Relaxed structures from a DFT study of a vacancy of Ge next to a vacancy of Si in SiGe (F-43m); an ordered alloy

They can include metastable forms, forms that only their symmetry keeps from distorting, and reference structures, such as a clean host or a free molecule. Many lattices were held, and may come from another functional. Learned potentials proposed many of the starting structures, and made any amorphous part.

A supercell with the defect (107 Ge and 107 Si atoms, charge -3, net moment 1 μB), relaxed in HSE06:
214
Lattice="-0.0001 0 -16.6403 16.6402 0 0.0001 0 -16.6402 0" pbc="T T T"
Ge 5.55 -11.09 -16.639
Ge 2.757 -8.336 -16.634
Ge 8.329 -8.302 -16.632
Ge 13.85 -8.31 -16.637
Ge -0.001 -5.544 -16.633
Ge 5.563 -5.527 -16.612
Ge 11.089 -5.485 -16.611
Ge 2.779 -2.769 -16.636
Ge 13.862 -2.769 -16.627
Ge 8.456 -2.524 -16.38
Si 12.116 -15.666 -15.877
Si 1.376 -15.26 -15.259
Si 6.977 -15.301 -15.253
Si 15.156 -12.577 -15.293
Si 4.167 -12.491 -15.256
Si 1.35 -9.743 -15.264
Si 6.939 -9.701 -15.253
Si 12.464 -9.714 -15.259
Si 4.156 -6.939 -15.254
Si 6.975 -4.103 -15.279
Si 9.694 -12.5 -15.244
Si 9.707 -6.904 -15.243
Si 15.238 -6.925 -15.249
Si 1.392 -4.16 -15.248
Si 12.425 -4.073 -15.194
Si 4.171 -1.385 -15.25
Si 15.253 -1.402 -15.241
Ge 11.109 -14.073 -14.089
Ge 13.686 -0.01 -14.063
Ge 10.889 -2.556 -14.038
Ge 8.428 -0.195 -14.035
Ge 5.569 -13.894 -13.884
Ge 16.59 -13.898 -13.885
Ge 2.76 -11.112 -13.873
Ge 8.326 -11.09 -13.867
Ge 13.826 -11.147 -13.89
Ge 5.548 -8.319 -13.864
Ge 11.088 -8.314 -13.869
Ge 16.615 -8.342 -13.872
Ge 2.766 -5.559 -13.861
Ge 8.316 -5.511 -13.859
Ge 13.842 -5.519 -13.873
Ge 0.011 -2.773 -13.858
Ge 5.542 -2.795 -13.862
Ge 2.772 -0.003 -13.87
Si 9.7 -15.343 -12.604
Si 15.142 -15.313 -12.589
Si 12.417 -12.603 -12.595
Si 12.443 -1.435 -12.568
Si 4.17 -15.262 -12.486
Si 1.357 -12.505 -12.5
Si 6.944 -12.498 -12.493
Si 4.157 -9.719 -12.488
Si 9.705 -9.706 -12.477
Si 15.222 -9.745 -12.5
Si 1.372 -6.951 -12.484
Si 6.942 -6.923 -12.482
Si 12.475 -6.925 -12.479
Si 4.15 -4.167 -12.472
Si 15.252 -4.16 -12.479
Si 9.758 -4.102 -12.547
Si 1.391 -1.389 -12.471
Si 6.964 -1.392 -12.532
Ge 8.356 -13.922 -11.165
Ge 11.091 -11.153 -11.151
Ge 11.1 -0.023 -11.156
Ge 2.762 -13.88 -11.107
Ge 13.834 -13.901 -11.149
Ge 5.553 -11.108 -11.102
Ge 16.624 -11.11 -11.106
Ge 2.772 -8.328 -11.096
Ge 8.322 -8.313 -11.085
Ge 13.853 -8.339 -11.104
Ge 16.635 -5.553 -11.092
Ge 5.551 -5.546 -11.086
Ge 11.076 -5.524 -11.112
Ge 2.774 -2.776 -11.075
Ge 8.33 -2.787 -11.124
Ge 13.853 -2.753 -11.125
Ge 5.57 -0.02 -11.117
Ge 16.587 -0.003 -11.143
Si 1.36 -15.267 -9.732
Si 6.956 -15.265 -9.737
Si 12.457 -15.275 -9.738
Si 4.156 -12.49 -9.718
Si 9.704 -12.514 -9.741
Si 15.224 -12.508 -9.743
Si 1.377 -9.716 -9.717
Si 6.936 -9.714 -9.707
Si 12.463 -9.737 -9.731
Si 4.161 -6.936 -9.706
Si 9.71 -6.917 -9.701
Si 15.241 -6.942 -9.712
Si 1.378 -4.162 -9.695
Si 6.949 -4.15 -9.708
Si 12.477 -4.147 -9.725
Si 4.18 -1.389 -9.703
Si 9.712 -1.387 -9.738
Si 15.239 -1.389 -9.717
Ge 5.563 -13.877 -8.343
Ge 11.093 -13.88 -8.332
Ge 16.621 -13.876 -8.337
Ge 2.772 -11.096 -8.327
Ge 8.329 -11.113 -8.334
Ge 13.857 -11.11 -8.337
Ge 5.552 -8.319 -8.315
Ge 11.092 -8.32 -8.32
Ge 16.638 -8.321 -8.326
Ge 2.778 -5.545 -8.313
Ge 8.33 -5.527 -8.301
Ge 13.856 -5.538 -8.328
Ge 5.571 -2.767 -8.303
Ge 11.091 -2.762 -8.324
Ge 16.625 -2.769 -8.314
Ge 2.776 -0.002 -8.327
Ge 8.337 -0.005 -8.328
Ge 13.851 0 -8.329
Si 1.379 -12.486 -6.95
Si 4.189 -15.259 -6.933
Si 9.714 -15.259 -6.924
Si 15.238 -15.257 -6.936
Si 6.939 -12.492 -6.935
Si 12.473 -12.489 -6.936
Si 4.16 -9.707 -6.933
Si 9.706 -9.709 -6.933
Si 15.245 -9.71 -6.948
Si 1.384 -6.932 -6.931
Si 6.941 -6.924 -6.926
Si 12.47 -6.904 -6.917
Si 4.174 -4.155 -6.925
Si 15.235 -4.155 -6.921
Si 9.716 -4.132 -6.904
Si 1.385 -1.385 -6.935
Si 6.964 -1.378 -6.907
Si 12.472 -1.379 -6.921
Ge 2.783 -13.867 -5.566
Ge -0.001 -11.09 -5.557
Ge 13.863 -8.311 -5.556
Ge 5.592 -16.628 -5.506
Ge 11.1 -16.631 -5.512
Ge 8.321 -13.876 -5.53
Ge 13.857 -13.872 -5.535
Ge 5.555 -11.091 -5.549
Ge 11.09 -11.098 -5.54
Ge 2.778 -8.313 -5.542
Ge 8.332 -8.302 -5.534
Ge 5.569 -5.53 -5.528
Ge 11.104 -5.491 -5.488
Ge 16.638 -5.541 -5.543
Ge 2.78 -2.765 -5.545
Ge 13.85 -2.768 -5.52
Ge 8.359 -2.736 -5.485
Ge 16.631 -0.001 -5.546
Si 1.395 -15.252 -4.178
Si 4.163 -12.48 -4.166
Si 15.253 -12.471 -4.167
Si 1.385 -9.7 -4.161
Si 6.94 -9.695 -4.155
Si 12.472 -9.689 -4.165
Si 4.17 -6.92 -4.153
Si 15.242 -6.923 -4.157
Si 1.391 -4.153 -4.154
Si 4.174 -1.379 -4.154
Si 7.005 -15.266 -4.07
Si 12.485 -15.247 -4.117
Si 9.708 -12.491 -4.145
Si 9.705 -6.892 -4.129
Si 6.955 -4.137 -4.128
Si 15.245 -1.382 -4.147
Si 9.741 -1.343 -4.058
Si 12.455 -4.068 -4.047
Ge 2.772 -16.638 -2.777
Ge 0.024 -13.85 -2.795
Ge 5.548 -13.866 -2.77
Ge 2.784 -11.081 -2.773
Ge 8.319 -11.091 -2.769
Ge 13.868 -11.071 -2.786
Ge -0.001 -8.308 -2.77
Ge 5.568 -8.293 -2.762
Ge 11.091 -8.3 -2.763
Ge 2.788 -5.531 -2.761
Ge 13.859 -5.532 -2.758
Ge 16.635 -2.773 -2.766
Ge 5.58 -2.732 -2.751
Ge 11.068 -13.884 -2.724
Ge 8.37 -5.464 -2.709
Ge 13.865 -0.014 -2.729
Ge 8.44 -16.59 -2.587
Ge 11.136 -2.616 -2.561
Si 4.156 -15.253 -1.384
Si 15.28 -15.24 -1.425
Si 1.39 -12.47 -1.391
Si 6.932 -12.483 -1.383
Si 12.485 -12.467 -1.418
Si 4.172 -9.693 -1.384
Si 9.707 -9.701 -1.381
Si 15.245 -9.695 -1.386
Si 1.392 -6.926 -1.381
Si 6.956 -6.892 -1.374
Si 12.459 -6.9 -1.363
Si 15.246 -4.155 -1.372
Si 4.188 -4.143 -1.377
Si 1.387 -1.385 -1.384
Si 9.67 -4.019 -1.253
Si 6.994 -1.407 -1.32
Si 9.957 -15.281 -1.078
Si 12.483 -1.114 -1.068
Ge 13.746 -13.998 -0.066
Ge 2.767 -13.866 -0.001
Ge 8.324 -13.872 -0.008
Ge 11.082 -11.11 -0.002
Ge 16.581 -11.143 -0.006
Ge 5.554 0.001 -0.01
Ge 16.628 -0.005 -0.003

A supercell with the defect (107 Ge and 107 Si atoms, charge -3, net moment 3 μB), relaxed in HSE06:
214
Lattice="-0.0001 0 -16.6403 16.6402 0 0.0001 0 -16.6402 0" pbc="T T T"
Ge 8.329 -2.737 -16.628
Ge 5.548 -0.01 -16.63
Si 9.678 -12.589 -15.37
Si 1.379 -15.254 -15.259
Si 12.421 -15.315 -15.338
Si 6.977 -15.24 -15.31
Si 4.173 -12.486 -15.263
Si 15.21 -12.505 -15.291
Si 12.455 -9.76 -15.3
Si 1.38 -9.717 -15.262
Si 6.942 -9.727 -15.264
Si 4.164 -6.939 -15.258
Si 9.707 -6.938 -15.261
Si 15.24 -6.942 -15.261
Si 1.379 -4.164 -15.256
Si 6.944 -4.149 -15.261
Si 12.476 -4.141 -15.262
Si 4.153 -1.388 -15.252
Si 15.241 -1.382 -15.258
Si 9.771 -1.314 -15.326
Ge 13.844 -16.617 -13.899
Ge 5.569 -13.886 -13.894
Ge 11.093 -13.892 -13.922
Ge 16.619 -13.867 -13.884
Ge 8.346 -11.151 -13.927
Ge 2.777 -11.103 -13.876
Ge 13.855 -11.106 -13.886
Ge 5.556 -8.332 -13.874
Ge 11.093 -8.346 -13.891
Ge 16.634 -8.326 -13.873
Ge 2.773 -5.55 -13.87
Ge 8.322 -5.547 -13.869
Ge 13.856 -5.543 -13.878
Ge 5.548 -2.773 -13.867
Ge 16.632 -2.769 -13.871
Ge 11.073 -2.747 -13.894
Ge 2.766 0 -13.866
Ge 8.329 -0.012 -13.904
Si 4.168 -15.253 -12.489
Si 9.704 -15.257 -12.508
Si 15.241 -15.257 -12.492
Si 1.381 -12.487 -12.491
Si 6.945 -12.491 -12.502
Si 12.46 -12.498 -12.508
Si 4.164 -9.714 -12.484
Si 9.702 -9.736 -12.509
Si 15.243 -9.716 -12.492
Si 1.383 -6.937 -12.484
Si 6.938 -6.939 -12.482
Si 12.472 -6.941 -12.493
Si 4.161 -4.161 -12.48
Si 9.712 -4.152 -12.488
Si 15.245 -4.158 -12.483
Si 1.378 -1.385 -12.476
Si 6.945 -1.379 -12.492
Si 12.476 -1.379 -12.5
Ge 11.088 -16.635 -11.104
Ge 16.629 -16.634 -11.091
Ge 2.775 -13.87 -11.095
Ge 8.328 -13.874 -11.101
Ge 13.855 -13.869 -11.104
Ge 5.56 -11.104 -11.102
Ge 11.091 -11.104 -11.104
Ge 16.637 -11.098 -11.1
Ge 2.775 -8.323 -11.096
Ge 8.326 -8.336 -11.101
Ge 13.862 -8.322 -11.1
Ge 5.551 -5.549 -11.091
Ge 11.089 -5.547 -11.093
Ge 16.637 -5.545 -11.096
Ge 2.773 -2.771 -11.091
Ge 8.322 -2.771 -11.093
Ge 13.856 -2.763 -11.098
Ge 5.553 0 -11.095
Si 1.381 -15.251 -9.702
Si 6.941 -15.253 -9.701
Si 12.47 -15.25 -9.705
Si 4.174 -12.487 -9.704
Si 9.709 -12.488 -9.703
Si 15.245 -12.482 -9.712
Si 1.387 -9.71 -9.71
Si 6.942 -9.719 -9.702
Si 12.475 -9.71 -9.712
Si 4.163 -6.936 -9.704
Si 9.709 -6.941 -9.7
Si 15.249 -6.932 -9.709
Si 1.383 -4.157 -9.704
Si 6.938 -4.158 -9.701
Si 12.472 -4.147 -9.699
Si 4.164 -1.383 -9.702
Si 9.707 -1.379 -9.702
Si 15.24 -1.379 -9.698
Ge 2.775 -16.635 -8.313
Ge 8.331 -16.63 -8.303
Ge 13.851 -16.632 -8.302
Ge 5.567 -13.866 -8.3
Ge 11.092 -13.867 -8.301
Ge 16.625 -13.867 -8.312
Ge 2.781 -11.096 -8.322
Ge 8.325 -11.106 -8.302
Ge 13.862 -11.095 -8.32
Ge 0 -8.319 -8.322
Ge 5.553 -8.324 -8.316
Ge 11.09 -8.335 -8.306
Ge 2.775 -5.544 -8.317
Ge 8.326 -5.539 -8.304
Ge 13.862 -5.541 -8.318
Ge 5.556 -2.766 -8.308
Ge 16.634 -2.767 -8.314
Ge 11.093 -2.749 -8.294
Si 4.169 -15.253 -6.924
Si 9.706 -15.244 -6.894
Si 15.228 -15.241 -6.91
Si 1.386 -12.48 -6.938
Si 6.971 -12.503 -6.888
Si 12.482 -12.473 -6.916
Si 4.17 -9.714 -6.926
Si 9.721 -9.737 -6.904
Si 15.251 -9.704 -6.937
Si 1.387 -6.931 -6.93
Si 6.942 -6.939 -6.922
Si 12.475 -6.929 -6.93
Si 4.164 -4.156 -6.926
Si 9.702 -4.132 -6.905
Si 15.243 -4.149 -6.924
Si 1.381 -1.379 -6.924
Si 6.942 -1.376 -6.913
Si 12.455 -1.341 -6.881
Ge 0.002 -11.09 -5.55
Ge 5.569 -16.617 -5.524
Ge 16.622 -16.636 -5.535
Ge 2.772 -13.866 -5.546
Ge 13.824 -13.876 -5.499
Ge 8.383 -13.845 -5.454
Ge 11.068 -11.152 -5.488
Ge 5.561 -11.103 -5.537
Ge 2.781 -8.318 -5.544
Ge 8.325 -8.338 -5.534
Ge 13.862 -8.32 -5.545
Ge 5.56 -5.538 -5.537
Ge 11.091 -5.537 -5.536
Ge 16.637 -5.541 -5.543
Ge 2.777 -2.764 -5.538
Ge 13.855 -2.755 -5.534
Ge 8.346 -2.714 -5.489
Ge 11.106 -16.556 -5.446
Si 1.381 -15.25 -4.156
Si 4.162 -12.486 -4.155
Si 15.248 -12.471 -4.17
Si 1.386 -9.703 -4.161
Si 12.482 -9.724 -4.168
Si 4.174 -6.936 -4.154
Si 9.709 -6.937 -4.153
Si 15.245 -6.928 -4.158
Si 1.381 -4.149 -4.154
Si 4.174 -1.377 -4.154
Si 6.98 -15.267 -4.112
Si 6.971 -9.752 -4.137
Si 6.945 -4.139 -4.149
Si 12.461 -4.133 -4.142
Si 9.68 -1.272 -4.052
Si 15.211 -1.349 -4.136
Si 12.341 -15.036 -3.98
Si 9.928 -12.668 -3.971
Ge 2.774 -16.636 -2.77
Ge 13.785 -16.587 -2.775
Ge 5.56 -13.862 -2.777
Ge 16.624 -13.867 -2.773
Ge 8.382 -11.186 -2.795
Ge 2.772 -11.094 -2.775
Ge 13.824 -11.141 -2.764
Ge 5.567 -8.34 -2.775
Ge 11.092 -8.339 -2.773
Ge 16.625 -8.328 -2.773
Ge 2.776 -5.545 -2.77
Ge 8.328 -5.539 -2.766
Ge 13.856 -5.537 -2.772
Ge 16.619 -2.757 -2.774
Ge 5.569 -2.747 -2.754
Ge 11.094 -2.72 -2.748
Ge 8.434 -16.417 -2.551
Si 12.341 -12.658 -1.605
Si 4.173 -15.253 -1.387
Si 15.222 -15.251 -1.39
Si 1.38 -12.485 -1.39
Si 6.979 -12.527 -1.371
Si 4.168 -9.715 -1.387
Si 9.706 -9.746 -1.397
Si 15.228 -9.731 -1.4
Si 1.381 -6.938 -1.39
Si 6.941 -6.939 -1.387
Si 12.47 -6.936 -1.39
Si 4.168 -4.151 -1.387
Si 9.705 -4.133 -1.384
Si 15.241 -4.149 -1.383
Si 1.379 -1.382 -1.387
Si 6.976 -1.331 -1.398
Si 12.423 -1.304 -1.325
Ge 10.878 -16.421 -0.222
Ge 8.434 -14.091 -0.228
Ge 13.784 -13.866 -0.054
Ge 11.105 -11.194 -0.083
Ge 16.625 -16.632 -0.009
Ge 2.774 -13.871 -0.005
Ge 5.568 -11.115 -0.023
Ge 16.622 -11.105 -0.005
Ge 2.774 -8.327 -0.006
Ge 8.331 -8.337 -0.01
Ge 13.851 -8.338 -0.008
Ge 5.553 -5.546 0
Ge 11.088 -5.537 -0.005
Ge 16.63 -5.55 -0.006
Ge 2.767 -2.774 0
Ge 13.845 -2.742 -0.023
